Relaxed point defects in Cd2Ge2AsP3 (C2)

Each is one defect in a periodic cell, named by the atoms that it adds and removes. Nearby atoms may have rearranged, and its site needn't be the most stable one. Unless it was free, the lattice is the bulk crystal's, which may come from another functional.

One interstitial Al atom (AlAs6Cd12Ge12P18, charge +3), relaxed in HSE06:
49
Lattice="3.4772 -8.6948 5.157 3.4772 8.6948 5.157 -5.4028 0 10.3418" pbc="T T T"
P 1.155 -1.51 3.666
Cd -0.802 -0.066 4.485
As 3.438 1.315 5.121
As 3.487 7.064 5.183
Cd 1.358 -2.94 5.71
Cd 1.461 2.877 5.925
P -0.433 1.318 6.606
Al 3.84 -2.922 7.035
Ge 4.049 -6.048 7.135
Ge 4.016 0.123 7.146
Ge 4.009 5.716 7.114
P 2.121 4.514 7.728
P 2.117 -7.146 7.756
P 2.214 -1.268 7.766
Ge 0.255 -5.883 8.355
Ge 0.154 -0.112 8.363
Ge 0.24 5.707 8.367
P 4.633 -4.372 8.744
P -1.472 4.204 8.845
P -1.559 -1.56 8.869
P 4.645 1.477 8.912
Cd 2.66 2.926 9.639
Cd -3.447 -0.013 9.651
Cd 2.617 -2.874 9.854
As 0.746 -4.595 10.337
As 0.799 1.188 10.297
As 0.739 6.999 10.344
Cd -1.146 -2.886 11.018
Cd 5.011 -0.001 10.979
Cd -1.145 2.84 10.99
P -3.033 1.309 11.813
P 3.062 4.254 11.8
P 3.116 -1.468 11.861
Ge 1.301 -5.915 12.285
Ge 1.313 -0.07 12.297
Ge 1.303 5.703 12.296
P -0.612 -7.102 12.933
P -0.557 -1.301 12.922
P -0.559 4.457 12.887
Ge -2.494 -5.836 13.443
Ge -2.442 -0.111 13.561
Ge -2.334 5.727 13.591
P 1.923 1.42 13.985
Cd 0.152 -2.937 14.689
Cd 0.03 2.911 14.825
As -1.817 -4.633 15.537
Cd 2.376 0.059 16.086
P 0.388 4.329 16.93
P 0.303 -1.511 17.011

One interstitial Al atom (AlAs6Cd12Ge12P18, charge +2, atomic moments summing to 0.5 μB), relaxed in HSE06:
49
Lattice="3.4772 -8.6948 5.157 3.4772 8.6948 5.157 -5.4028 0 10.3418" pbc="T T T"
P 1.145 -1.527 3.693
P 1.126 4.253 3.704
Cd -0.643 0.123 4.485
As 3.404 -4.603 5.149
As 3.448 1.225 5.128
As 3.454 7.048 5.182
Cd 1.537 -2.877 5.832
Cd 1.521 2.871 5.832
P -0.38 1.379 6.679
Ge 4.008 -5.876 7.112
Ge 3.991 -0.037 7.117
Ge 4.012 5.714 7.116
P 2.122 -7.098 7.717
P 2.141 -1.305 7.731
P 2.142 4.477 7.718
Ge 0.286 5.727 8.275
Ge 0.264 -5.88 8.382
Ge 0.266 -0.093 8.362
P 4.624 1.4 8.837
P -1.517 -1.487 8.911
P -1.539 4.353 8.921
Cd 2.703 -2.902 9.639
Cd -3.483 -0.024 9.669
Cd 2.732 2.934 9.655
As 0.795 -4.582 10.349
As 0.854 1.209 10.315
As 0.858 7.02 10.326
Al -1.192 5.75 10.934
Cd -1.149 -2.943 10.999
Cd 4.987 0.021 10.965
Cd -1.137 2.71 11.006
P 3.087 -1.502 11.761
P -3.124 1.37 11.798
P 3.137 4.268 11.808
Ge 1.301 -5.914 12.306
Ge 1.323 -0.085 12.298
Ge 1.454 5.72 12.378
P -0.608 -1.258 12.85
P -0.566 4.539 12.911
P -0.59 -7.091 12.958
Ge -2.502 -5.879 13.5
Ge -2.501 -0.083 13.515
Ge -2.533 5.712 13.617
P 1.947 1.392 13.997
Cd -0.238 -2.903 14.687
Cd 0.03 2.821 14.859
Cd 2.332 0.12 16.16
P 0.414 -1.577 16.93
P 0.382 4.288 16.933

One interstitial Al atom (AlAs6Cd12Ge12P18, charge +1), relaxed in HSE06:
49
Lattice="3.4772 -8.6948 5.157 3.4772 8.6948 5.157 -5.4028 0 10.3418" pbc="T T T"
P 1.189 -1.499 3.698
Cd -0.766 -0.073 4.556
Cd 1.845 -2.848 5.769
Cd 1.553 2.866 5.898
P 0.02 -4.504 6.472
P -0.415 1.405 6.611
Ge 4.038 5.737 7.131
Ge 3.93 -5.929 7.204
Ge 4.08 -0.044 7.16
P 2.128 -7.262 7.743
P 2.126 -1.248 7.739
P 2.124 4.555 7.741
Ge 0.327 -5.922 8.275
Ge 0.169 -0.049 8.321
Ge 0.211 5.74 8.349
P -1.647 -1.522 8.733
P -1.533 4.279 8.828
P 4.665 1.411 8.87
P 4.239 -4.512 9.007
Cd 2.698 2.87 9.587
Cd 2.415 -2.846 9.707
Cd -3.502 0.211 9.934
As 0.571 -4.611 10.305
As 0.721 1.255 10.285
As 0.775 6.944 10.423
Cd 5.02 -0.065 10.926
Cd -1.294 -2.812 10.968
Cd -1.119 3.011 11.028
P 3.065 -1.497 11.78
P -3.015 1.525 11.987
Ge 1.282 -0.067 12.229
Ge 1.622 5.384 12.222
Ge 1.283 -5.874 12.263
P -0.576 -7.174 12.909
P -0.574 -1.303 12.912
P -0.584 4.663 12.912
Al -0.576 7.092 12.902
Ge -2.433 -5.872 13.559
Ge -2.433 -0.067 13.591
Ge -2.778 5.394 13.603
P 1.866 1.538 13.822
Cd -0.035 3.016 14.795
Cd 0.149 -2.811 14.856
As -1.936 6.944 15.405
As -1.715 -4.613 15.52
As -1.874 1.256 15.537
Cd 2.345 0.227 15.878
P 0.385 4.28 16.994
P 0.496 -1.514 17.088

One interstitial Al atom (AlAs6Cd12Ge12P18, atomic moments summing to 0.4 μB), relaxed in HSE06:
49
Lattice="3.4772 -8.6948 5.157 3.4772 8.6948 5.157 -5.4028 0 10.3418" pbc="T T T"
Ge 0.612 1.894 3.282
P 1.124 -1.432 3.668
P 1.326 4.438 3.658
Cd -1.027 -0.094 4.485
As 3.339 -4.543 5.115
Cd 1.502 -2.793 5.804
Cd 1.609 2.926 5.88
P -0.369 -4.361 6.636
P -0.389 1.396 6.566
Ge 4.039 -0.035 7.118
Ge 4.054 5.776 7.122
P 1.928 -7.161 7.64
P 2.151 -1.255 7.729
P 2.153 4.566 7.739
Ge 0.192 -5.876 8.347
Ge 0.256 -0.029 8.316
Ge 0.223 5.748 8.299
P -1.507 -1.464 8.819
P 4.659 1.466 8.79
Cd 2.737 -2.912 9.583
Cd -3.367 0.105 9.615
Cd 2.743 2.959 9.653
As 0.802 -4.552 10.281
As 0.786 1.278 10.296
As 0.613 6.974 10.35
Cd -1.134 -2.884 10.936
Cd 4.965 -0.019 10.859
Cd -1.087 2.984 10.939
P 3.063 -1.502 11.731
P -3.145 1.347 11.867
Ge 1.34 -5.849 12.254
Ge 1.318 -0.047 12.258
Ge 1.323 5.726 12.297
P -0.554 -7.047 12.869
P -0.539 -1.308 12.857
P -0.575 4.566 12.908
Ge -2.428 -5.796 13.46
Ge -2.384 -0.102 13.555
Ge -2.35 5.929 13.578
P 1.925 -4.36 13.953
P 1.869 1.44 13.975
Cd -0.082 -2.889 14.78
Cd -0.028 2.955 14.79
As -1.877 1.247 15.495
As -1.813 7.189 15.552
Cd 2.253 0.097 16.106
P 0.397 -1.454 16.926
P 0.398 4.336 16.898
Al -0.268 -5.017 16.951

One interstitial Al atom (AlAs6Cd12Ge12P18, charge -1), relaxed in HSE06:
49
Lattice="3.4772 -8.6948 5.157 3.4772 8.6948 5.157 -5.4028 0 10.3418" pbc="T T T"
Ge 0.258 2.032 3.259
P 1.45 4.436 3.591
P 1.173 -1.611 3.8
Cd -0.874 -0.174 4.511
As 3.449 1.242 5.128
As 3.501 -4.609 5.194
Cd 1.576 2.977 5.79
Cd 1.628 -2.943 5.932
P -0.355 1.403 6.576
P -0.368 -4.364 6.666
Ge 4.061 -0.011 7.083
Ge 4.065 5.776 7.127
P 1.711 -7.319 7.622
P 2.155 4.571 7.703
P 2.19 -1.227 7.758
Ge 0.26 5.819 8.235
Ge 0.097 -5.921 8.36
Ge 0.3 0.02 8.351
P 4.659 1.513 8.749
P -1.446 -1.419 8.843
Cd 2.836 -2.972 9.526
Cd -3.301 0.162 9.617
Cd 2.72 2.991 9.657
As 0.84 -4.566 10.238
As 0.738 1.352 10.33
As 0.641 7.011 10.328
Cd 4.933 -0.06 10.728
Cd -1.095 -2.894 10.934
Cd -1.08 3.162 10.911
P 3.015 -1.478 11.66
Al -3.533 3.391 11.825
P -3.716 1.045 12.046
Ge 1.381 -5.821 12.24
Ge 1.268 -0.027 12.25
Ge 1.371 5.792 12.299
P -0.521 -7.007 12.874
P -0.581 -1.299 12.866
P -0.497 4.651 12.913
Ge -2.395 -5.755 13.496
Ge -2.479 -0.152 13.58
Ge -2.306 5.981 13.564
P 1.986 -4.284 13.886
P 1.761 1.444 13.997
Cd -0.047 -2.884 14.793
Cd -0.127 2.983 14.788
As -1.764 7.226 15.551
Cd 2.299 0.139 16.107
P 0.447 -1.404 16.907
P 0.418 4.339 16.896
